Relaxed structures from a DFT study of PtI2 (P21/c)

They can include metastable forms and reference structures, such as a clean host or a free molecule. Learned potentials proposed many of the starting structures, and made any amorphous part.

A crystal (PtI2), relaxed in rev-vdW-DF2:
{"group": "P2_1/c", "cell": {"a": 6.718, "b": 8.687, "c": 6.934, "beta": 103.32}, "sites": [["I", "4e", 0.0154, 0.5851, 0.7712], ["I", "4e", 0.462, 0.1671, 0.2355], ["Pt", "4e", 0.2382, 0.1272, 0.4977]]}
